Relaxed surfaces of Ba4Bi2O (I4/mmm)

Miller indices refer to the conventional cell with roughly a = 5.3 Å, c = 18.5 Å. A slab's termination, or an adsorbate's site, needn't be the most stable one. Unless it was free, the lattice is the bulk crystal's, which may come from another functional.

A (100) slab (16 Ba, 8 Bi and 4 O atoms), relaxed in r2SCAN with the first 14 atoms held:
28
Lattice="5.2971 0 0 0 18.6437 0 0 0 23.7456" pbc="T T F"
Ba 0 0 10.549
Bi 2.649 2.579 10.549
Ba 2.649 6.15 10.549
Ba 0 9.322 10.549
O 2.649 9.322 10.549
Ba 2.649 12.494 10.549
Bi 2.649 16.065 10.549
O 0 0 13.197
Ba 2.649 0 13.197
Ba 0 3.172 13.197
Bi 0 6.743 13.197
Ba 2.649 9.322 13.197
Bi 0 11.901 13.197
Ba 0 15.472 13.197
Ba 2.649 0 7.819
Ba 2.649 9.322 7.833
O 0 0 7.987
Bi 0 6.71 8.201
Bi 0 11.934 8.201
Ba 0 3.342 8.28
Ba 0 15.302 8.28
Bi 2.649 2.612 15.545
Ba 2.649 5.98 15.465
Ba 2.649 12.664 15.465
Bi 2.649 16.032 15.545
O 2.649 9.322 15.758
Ba 0 0 15.913
Ba 0 9.322 15.926

A (100) slab (24 Ba, 12 Bi and 6 O atoms), relaxed in r2SCAN with the first 14 atoms held:
42
Lattice="5.2971 0 0 0 18.6437 0 0 0 29.0427" pbc="T T F"
O 0 0 13.197
Ba 2.649 0 13.197
Ba 0 3.172 13.197
Bi 0 6.743 13.197
Ba 2.649 9.322 13.197
Bi 0 11.901 13.197
Ba 0 15.472 13.197
Ba 0 0 15.846
Bi 2.649 2.579 15.846
Ba 2.649 6.15 15.846
Ba 0 9.322 15.846
O 2.649 9.322 15.846
Ba 2.649 12.494 15.846
Bi 2.649 16.065 15.846
Ba 2.649 9.322 7.62
Ba 2.649 0 7.729
O 0 0 7.931
Bi 0 6.756 8.043
Bi 0 11.887 8.043
Ba 0 3.418 8.223
Ba 0 15.226 8.223
Bi 2.649 2.549 10.393
Ba 0 9.322 10.442
O 2.649 9.322 10.429
Bi 2.649 16.095 10.393
Ba 0 0 10.475
Ba 2.649 6.367 10.47
Ba 2.649 12.277 10.47
O 0 0 18.613
Ba 2.649 0 18.601
Ba 0 2.955 18.573
Bi 0 6.773 18.649
Ba 2.649 9.322 18.567
Bi 0 11.871 18.649
Ba 0 15.689 18.573
Ba 2.649 5.904 20.82
Ba 2.649 12.739 20.82
Bi 2.649 2.565 21
Bi 2.649 16.078 21
O 2.649 9.322 21.111
Ba 0 9.322 21.313
Ba 0 0 21.423
